Relaxed structures from a DFT study of the As vacancy at the As core of the 30° Shockley partial in GaAs (F-43m)

They can include metastable forms and reference structures, such as a clean host or a free molecule. Learned potentials proposed many of the starting structures, and made any amorphous part.

The defect in the dipole's cell (As287Ga288, charge -3), relaxed in r2SCAN:
575
Lattice="21.4436 -19.6645 0.9696 20.3312 19.6645 -0.8532 0 0 16.0337" pbc="T T T"
As 12.498 9.419 -0.372
Ga 28.714 10.222 -0.276
As 17.157 6.103 -0.201
As 24.134 6.117 -0.154
Ga 19.478 6.922 -0.16
Ga 26.441 6.933 -0.203
As 19.48 9.384 -0.167
As 26.418 9.38 -0.203
Ga 14.829 10.218 -0.242
Ga 21.799 10.208 -0.157
As 14.864 12.681 -0.209
Ga 24.19 3.665 -0.103
As 21.823 12.666 -0.118
Ga 17.197 13.49 -0.132
Ga 24.14 13.498 -0.144
As 24.202 15.953 -0.069
As 17.269 15.946 -0.044
Ga 19.607 16.779 -0.016
Ga 26.852 -2.854 0.232
Ga 12.913 -2.902 0.336
As 31.646 -3.576 0.392
Ga 10.732 -6.326 0.509
Ga 31.627 -6.059 0.49
As 10.725 -3.955 0.522
As 8.39 -7.021 0.614
Ga 6.184 -2.844 0.717
As 6.29 -0.373 0.815
Ga 34.007 -2.805 0.861
Ga 4.025 0.427 0.95
As 41.246 -0.422 1.1
Ga 38.955 0.41 1.163
As 4.246 2.885 1.21
As 34.169 -0.364 1.282
Ga 6.602 3.709 1.283
As 6.644 6.168 1.379
Ga 34.492 3.742 1.509
As 34.529 6.181 1.541
Ga 8.998 6.932 1.537
Ga 11.331 10.259 1.607
As 11.386 2.764 1.651
As 32.189 2.992 1.677
As 13.668 6.113 1.701
Ga 29.901 6.991 1.678
As 29.888 9.425 1.703
Ga 13.682 3.638 1.766
Ga 27.664 3.677 1.849
As 27.612 6.131 1.792
Ga 15.99 6.928 1.79
Ga 22.968 6.928 1.85
As 15.995 9.394 1.776
As 22.952 9.382 1.844
Ga 18.319 10.208 1.834
Ga 25.263 10.2 1.81
As 25.265 12.648 1.846
As 18.378 2.842 1.881
As 25.365 2.855 1.904
Ga 20.695 3.654 1.904
As 20.654 6.11 1.852
As 18.349 12.668 1.874
Ga 20.672 13.49 1.895
As 9.555 -0.657 2.006
As 16.126 -0.425 2.008
As 23.195 -0.42 2.034
As 30.039 -0.403 1.951
Ga 18.451 0.387 2.015
Ga 25.496 0.403 2.002
As 20.737 15.947 1.98
Ga 23.064 16.782 1.957
As 18.742 -16.791 2.211
Ga 21.059 -15.962 2.178
As 21.029 -3.686 2.182
Ga 16.364 -2.866 2.206
Ga 23.338 -2.87 2.184
Ga 11.734 0.334 2.162
As 21.117 -13.505 2.253
Ga 16.502 -12.672 2.315
Ga 23.441 -12.687 2.261
As 16.503 -10.224 2.338
As 23.455 -10.227 2.288
Ga 18.811 -9.406 2.292
Ga 25.781 -9.41 2.33
As 18.785 -6.956 2.271
As 25.768 -6.951 2.302
Ga 21.094 -6.137 2.254
As 14.093 -3.724 2.32
As 28.049 -3.671 2.28
Ga 30.371 -2.815 2.317
Ga 14.148 -6.165 2.365
Ga 28.093 -6.127 2.373
Ga 32.171 0.652 2.377
As 30.453 -10.248 2.477
Ga 11.882 -9.464 2.485
As 11.869 -7.039 2.524
As 32.797 -6.925 2.53
Ga 9.576 -3.022 2.479
Ga 7.238 -6.195 2.63
As 7.258 -3.76 2.695
Ga 35.141 -6.147 2.753
As 35.2 -3.689 2.843
Ga 7.516 0.378 2.837
Ga 37.56 -2.89 2.939
As 2.886 -0.418 2.959
Ga 0.596 0.414 3.029
As 37.802 -0.436 3.149
Ga 35.517 0.364 3.247
As 7.79 2.822 3.275
As 35.623 2.851 3.462
Ga 10.171 3.569 3.579
As 10.16 6.068 3.582
Ga 33.382 6.974 3.571
As 12.493 9.406 3.639
Ga 31.078 3.843 3.692
As 31.047 6.255 3.685
Ga 12.485 6.922 3.681
Ga 28.735 10.222 3.728
As 14.901 2.838 3.819
As 28.832 2.862 3.841
As 17.173 6.117 3.813
Ga 26.451 6.946 3.802
As 19.484 9.389 3.841
As 26.427 9.394 3.803
Ga 14.824 10.216 3.768
As 14.852 12.683 3.802
As 21.888 2.85 3.918
Ga 17.216 3.657 3.877
Ga 24.192 3.666 3.901
As 24.143 6.12 3.851
Ga 19.491 6.93 3.851
Ga 21.801 10.208 3.853
As 21.821 12.665 3.89
Ga 17.187 13.487 3.881
Ga 24.137 13.489 3.867
As 24.19 15.945 3.945
As 19.706 -0.419 4.017
As 26.615 -0.417 4.048
Ga 22.008 0.397 4.015
Ga 28.903 0.383 3.974
As 17.25 15.944 3.976
Ga 19.584 16.776 3.997
Ga 15.053 0.386 4.072
As 22.199 -16.785 4.176
Ga 17.587 -15.968 4.233
Ga 24.533 -15.958 4.185
As 17.562 -3.691 4.202
As 24.523 -3.687 4.212
Ga 19.856 -2.868 4.174
Ga 26.84 -2.86 4.246
As 17.646 -13.51 4.301
As 24.595 -13.497 4.27
Ga 19.958 -12.687 4.265
Ga 26.928 -12.672 4.337
As 19.969 -10.231 4.291
Ga 22.286 -9.411 4.288
As 15.328 -6.977 4.349
As 22.265 -6.955 4.266
Ga 17.624 -6.141 4.276
Ga 24.583 -6.14 4.29
Ga 12.944 -2.899 4.326
As 12.761 -0.452 4.255
As 26.953 -10.209 4.354
Ga 15.353 -9.419 4.359
As 29.299 -6.923 4.404
As 31.662 -3.575 4.397
As 13.057 -10.263 4.454
Ga 29.291 -9.4 4.454
Ga 10.691 -6.172 4.519
Ga 31.632 -6.059 4.495
As 10.656 -3.718 4.547
As 8.389 -7.001 4.619
Ga 6.183 -2.902 4.742
Ga 34.047 -2.843 4.854
As 6.385 -0.437 4.875
Ga 32.255 0.646 4.861
Ga 4.086 0.413 4.964
As 41.18 -0.423 5.126
Ga 38.89 0.411 5.202
As 4.255 2.876 5.211
As 34.383 -0.43 5.278
Ga 6.614 3.674 5.268
As 6.649 6.143 5.37
Ga 34.515 3.741 5.489
Ga 8.995 6.925 5.549
As 32.227 2.97 5.64
As 34.542 6.177 5.551
Ga 11.329 10.258 5.616
As 11.372 2.777 5.707
As 13.666 6.105 5.72
Ga 29.898 7.002 5.716
As 29.89 9.435 5.724
Ga 13.708 3.629 5.797
Ga 27.655 3.683 5.827
As 27.608 6.137 5.801
Ga 15.993 6.926 5.803
As 15.993 9.391 5.784
Ga 18.319 10.204 5.843
Ga 25.269 10.2 5.821
As 30.234 -0.346 5.945
As 18.421 2.852 5.9
As 25.357 2.857 5.913
Ga 20.726 3.667 5.917
As 20.669 6.121 5.862
Ga 22.98 6.934 5.857
As 22.958 9.386 5.853
As 25.265 12.648 5.86
As 18.347 12.662 5.881
Ga 20.669 13.486 5.903
As 16.31 -0.43 6.042
Ga 18.586 0.4 6.029
Ga 25.457 0.404 6.034
As 20.728 15.942 5.984
Ga 23.048 16.781 5.966
As 23.165 -0.419 6.052
As 18.725 -16.789 6.224
Ga 21.044 -15.96 6.19
As 21.032 -3.685 6.193
Ga 16.411 -2.88 6.208
Ga 23.338 -2.868 6.194
As 21.108 -13.502 6.263
Ga 16.511 -12.674 6.323
Ga 23.431 -12.678 6.271
As 23.453 -10.219 6.297
Ga 18.816 -9.407 6.302
Ga 25.779 -9.397 6.343
As 18.789 -6.956 6.283
As 25.773 -6.937 6.312
Ga 21.096 -6.138 6.264
As 14.128 -3.725 6.304
As 28.069 -3.648 6.283
Ga 30.398 -2.778 6.315
Ga 11.633 0.374 6.293
As 16.51 -10.228 6.353
Ga 14.171 -6.17 6.36
Ga 28.102 -6.109 6.377
As 30.451 -10.254 6.483
Ga 11.885 -9.461 6.458
As 11.88 -7.03 6.465
As 32.793 -6.926 6.54
Ga 7.241 -6.21 6.649
Ga 9.546 -3.021 6.649
As 7.239 -3.774 6.737
Ga 35.135 -6.146 6.773
As 35.185 -3.686 6.879
As 2.872 -0.416 6.939
Ga 37.542 -2.879 6.961
Ga 0.591 0.418 7.007
Ga 7.362 0.426 6.981
As 37.724 -0.419 7.205
As 9.529 -0.625 7.279
Ga 35.426 0.439 7.337
As 7.768 2.854 7.298
As 35.607 2.895 7.486
As 10.151 6.08 7.596
Ga 33.376 6.979 7.574
As 12.492 9.409 7.646
Ga 10.172 3.585 7.655
Ga 31.079 3.725 7.678
As 31.068 6.175 7.683
Ga 12.483 6.928 7.698
Ga 28.727 10.229 7.742
As 14.933 2.845 7.837
As 28.803 2.887 7.839
As 17.184 6.129 7.824
Ga 26.45 6.94 7.815
As 26.427 9.39 7.815
Ga 14.827 10.214 7.778
As 14.86 12.678 7.809
Ga 28.983 0.443 7.909
As 21.897 2.852 7.938
Ga 17.239 3.671 7.886
Ga 24.2 3.672 7.916
As 24.143 6.124 7.864
Ga 19.501 6.938 7.86
As 19.487 9.394 7.852
Ga 21.804 10.209 7.862
As 21.815 12.664 7.901
Ga 17.194 13.487 7.888
Ga 24.129 13.484 7.88
As 26.679 -0.403 8.026
Ga 15.208 0.399 8.048
As 17.265 15.944 7.977
As 24.158 15.936 7.956
Ga 19.601 16.778 8.01
As 19.725 -0.417 8.07
Ga 22.015 0.399 8.052
As 22.199 -16.784 8.178
Ga 24.534 -15.956 8.189
As 17.57 -3.694 8.223
As 24.53 -3.675 8.221
Ga 19.863 -2.868 8.188
Ga 26.849 -2.85 8.248
As 12.966 -0.453 8.176
Ga 17.587 -15.963 8.251
As 17.645 -13.506 8.316
As 24.592 -13.497 8.271
Ga 19.957 -12.684 8.278
Ga 26.93 -12.691 8.337
As 19.972 -10.227 8.304
Ga 22.287 -9.406 8.3
As 22.269 -6.95 8.277
Ga 17.624 -6.143 8.289
Ga 24.586 -6.129 8.298
Ga 13.005 -2.913 8.323
As 26.952 -10.221 8.354
Ga 15.345 -9.418 8.367
As 15.323 -6.973 8.362
As 29.293 -6.92 8.409
As 31.645 -3.575 8.408
As 13.039 -10.244 8.456
Ga 29.285 -9.395 8.456
Ga 10.745 -6.303 8.506
Ga 31.625 -6.058 8.505
As 10.773 -3.898 8.521
As 8.402 -7.006 8.63
Ga 6.128 -2.894 8.765
Ga 34.007 -2.805 8.877
As 6.168 -0.423 8.919
Ga 3.93 0.439 9.002
As 41.238 -0.423 9.134
Ga 38.949 0.408 9.187
As 4.233 2.888 9.224
As 34.169 -0.364 9.299
Ga 6.605 3.681 9.305
As 6.641 6.151 9.383
Ga 34.492 3.741 9.528
As 34.531 6.18 9.561
Ga 8.985 6.952 9.558
Ga 11.329 10.264 9.623
As 11.408 2.79 9.718
As 32.189 2.993 9.694
As 13.677 6.125 9.725
Ga 29.905 6.998 9.695
As 29.895 9.433 9.722
As 9.629 -0.615 9.809
Ga 13.715 3.653 9.808
As 27.615 6.136 9.811
Ga 15.999 6.939 9.813
As 15.999 9.402 9.795
Ga 25.273 10.21 9.829
As 18.411 2.856 9.919
As 25.367 2.859 9.926
Ga 20.718 3.669 9.93
Ga 27.666 3.681 9.868
As 20.669 6.124 9.874
Ga 22.98 6.939 9.869
As 22.962 9.392 9.863
Ga 18.323 10.213 9.854
As 18.351 12.672 9.894
As 25.278 12.659 9.865
Ga 20.674 13.492 9.919
As 30.036 -0.402 9.967
Ga 25.499 0.406 10.025
As 20.737 15.948 10.005
Ga 23.063 16.783 9.998
As 16.281 -0.418 10.103
As 23.199 -0.415 10.066
Ga 18.559 0.404 10.069
As 18.738 -16.791 10.231
Ga 21.053 -15.96 10.199
As 21.033 -3.683 10.209
Ga 16.404 -2.867 10.219
Ga 23.342 -2.866 10.207
Ga 11.849 0.361 10.187
As 21.113 -13.503 10.272
Ga 16.503 -12.672 10.336
Ga 23.436 -12.684 10.282
As 23.453 -10.224 10.306
Ga 18.813 -9.405 10.312
Ga 25.777 -9.404 10.345
As 18.788 -6.955 10.296
As 25.765 -6.946 10.318
Ga 21.096 -6.135 10.274
As 14.127 -3.706 10.339
As 28.046 -3.668 10.296
Ga 30.37 -2.814 10.333
As 16.505 -10.224 10.362
Ga 14.165 -6.149 10.374
Ga 28.091 -6.125 10.388
Ga 32.169 0.652 10.392
As 30.446 -10.235 10.484
Ga 11.886 -9.451 10.487
As 11.881 -7.021 10.519
As 32.796 -6.922 10.545
Ga 9.591 -3.002 10.465
Ga 7.253 -6.186 10.655
As 7.277 -3.747 10.714
Ga 35.14 -6.146 10.771
Ga 7.536 0.412 10.812
As 35.199 -3.688 10.861
Ga 37.559 -2.89 10.96
As 2.876 -0.418 11.024
Ga 0.588 0.417 11.068
As 37.798 -0.436 11.172
Ga 35.515 0.365 11.267
As 7.833 2.849 11.276
As 35.622 2.852 11.482
As 10.153 6.111 11.575
Ga 33.381 6.986 11.585
Ga 10.23 3.625 11.7
Ga 31.079 3.847 11.709
As 31.048 6.259 11.702
Ga 12.48 6.942 11.702
As 12.496 9.421 11.653
Ga 28.74 10.238 11.747
As 14.886 2.834 11.85
As 17.174 6.12 11.832
Ga 26.454 6.953 11.821
As 26.434 9.403 11.822
Ga 14.826 10.224 11.788
As 14.855 12.689 11.82
As 21.893 2.853 11.946
As 28.833 2.864 11.859
Ga 17.192 3.657 11.896
Ga 24.196 3.67 11.924
As 24.147 6.125 11.872
Ga 19.49 6.935 11.869
As 19.489 9.394 11.859
Ga 21.807 10.217 11.871
As 21.836 12.674 11.909
Ga 17.189 13.491 11.901
Ga 24.155 13.505 11.89
Ga 14.948 0.354 12.032
Ga 28.903 0.384 11.994
As 17.252 15.947 11.996
As 24.235 15.963 11.965
Ga 19.587 16.777 12.022
As 19.724 -0.417 12.087
As 26.616 -0.417 12.071
Ga 22.019 0.4 12.06
As 22.199 -16.782 12.194
Ga 24.534 -15.957 12.21
As 17.555 -3.686 12.24
As 24.523 -3.686 12.234
Ga 19.851 -2.868 12.201
Ga 17.586 -15.966 12.253
As 17.645 -13.508 12.322
As 24.596 -13.496 12.287
Ga 19.957 -12.685 12.286
Ga 26.93 -12.672 12.346
As 19.969 -10.228 12.313
Ga 22.285 -9.409 12.308
As 22.264 -6.954 12.288
Ga 17.62 -6.133 12.299
Ga 24.583 -6.14 12.31
Ga 26.84 -2.861 12.266
Ga 12.963 -2.743 12.296
As 26.953 -10.208 12.361
Ga 15.348 -9.404 12.377
As 15.321 -6.961 12.373
As 29.299 -6.918 12.418
As 31.661 -3.573 12.413
As 12.656 -0.322 12.386
As 13.052 -10.248 12.465
Ga 29.29 -9.394 12.469
Ga 10.701 -6.137 12.505
Ga 31.632 -6.057 12.511
As 10.71 -3.692 12.515
As 8.405 -6.985 12.639
Ga 6.241 -2.862 12.787
Ga 34.046 -2.842 12.871
As 6.532 -0.405 12.923
Ga 32.254 0.648 12.877
Ga 4.193 0.409 12.981
As 41.176 -0.423 13.157
Ga 38.887 0.413 13.225
As 4.273 2.878 13.222
As 34.38 -0.429 13.296
Ga 6.622 3.688 13.27
As 6.658 6.158 13.372
Ga 34.513 3.748 13.506
As 11.298 2.557 13.644
As 34.538 6.186 13.567
Ga 9.006 6.944 13.561
Ga 11.331 10.266 13.632
As 32.227 2.972 13.656
As 13.648 6.089 13.723
Ga 29.898 7.007 13.732
As 29.889 9.439 13.742
Ga 13.528 3.595 13.765
Ga 27.656 3.684 13.845
As 27.609 6.138 13.819
Ga 15.969 6.916 13.814
As 15.992 9.387 13.8
Ga 25.273 10.214 13.838
As 18.393 2.846 13.917
As 25.359 2.856 13.934
Ga 20.703 3.66 13.936
As 20.662 6.117 13.879
Ga 22.974 6.935 13.874
As 22.961 9.39 13.87
Ga 18.317 10.203 13.859
As 18.353 12.664 13.897
As 25.289 12.664 13.878
Ga 20.676 13.49 13.919
As 30.236 -0.347 13.962
As 20.748 15.946 13.999
Ga 23.076 16.788 13.981
As 16.2 -0.426 14.051
As 23.17 -0.422 14.087
Ga 18.497 0.393 14.06
Ga 25.461 0.403 14.06
As 18.727 -16.788 14.242
Ga 21.049 -15.959 14.21
As 21.025 -3.686 14.219
Ga 16.352 -2.869 14.229
Ga 23.334 -2.871 14.217
As 21.112 -13.502 14.281
Ga 16.507 -12.667 14.341
Ga 23.436 -12.679 14.291
As 23.456 -10.22 14.315
Ga 18.811 -9.402 14.322
As 18.781 -6.952 14.307
As 25.775 -6.941 14.328
Ga 21.091 -6.138 14.285
As 14.065 -3.685 14.319
As 28.071 -3.651 14.302
Ga 30.399 -2.779 14.333
As 16.504 -10.22 14.371
Ga 25.783 -9.401 14.358
Ga 14.144 -6.125 14.373
Ga 28.104 -6.113 14.397
As 30.452 -10.239 14.498
Ga 11.879 -9.439 14.469
As 11.863 -7.01 14.475
As 32.794 -6.919 14.557
Ga 9.684 -2.886 14.622
Ga 7.265 -6.157 14.668
Ga 35.137 -6.142 14.791
As 7.349 -3.723 14.753
As 35.185 -3.683 14.896
As 2.917 -0.41 14.939
Ga 37.541 -2.877 14.978
Ga 0.626 0.419 15.015
Ga 7.759 0.517 14.994
As 37.718 -0.418 15.223
As 7.769 2.959 15.315
Ga 35.422 0.442 15.354
Ga 9.87 -0.611 15.464
As 35.606 2.899 15.501
Ga 10.193 3.598 15.513
As 10.167 6.094 15.604
Ga 33.372 6.989 15.59
Ga 31.08 3.726 15.694
As 31.067 6.176 15.699
Ga 12.484 6.939 15.696
As 14.835 2.829 15.802
Ga 28.988 0.442 15.927
As 28.805 2.886 15.856
Ga 17.163 3.635 15.886
As 26.686 -0.406 16.045
Ga 14.874 0.363 15.969
As 21.884 2.846 15.951
As 12.547 -0.506 16.069
As 19.68 -0.422 16.082
Ga 21.982 0.394 16.07
As 22.213 -16.783 16.193
Ga 24.551 -15.961 16.205
As 17.535 -3.687 16.24
As 24.533 -3.681 16.238
Ga 19.834 -2.871 16.205
Ga 17.588 -15.961 16.267
As 17.645 -13.504 16.331
As 24.603 -13.5 16.287
Ga 19.958 -12.684 16.295
Ga 26.942 -12.693 16.347
As 19.972 -10.228 16.319
Ga 22.289 -9.408 16.316
As 22.27 -6.953 16.293
Ga 17.605 -6.135 16.308
Ga 24.589 -6.135 16.316
As 26.957 -10.223 16.372
Ga 15.334 -9.406 16.382
As 15.302 -6.959 16.372
As 29.296 -6.924 16.43
As 13.029 -10.233 16.472
Ga 29.291 -9.4 16.478
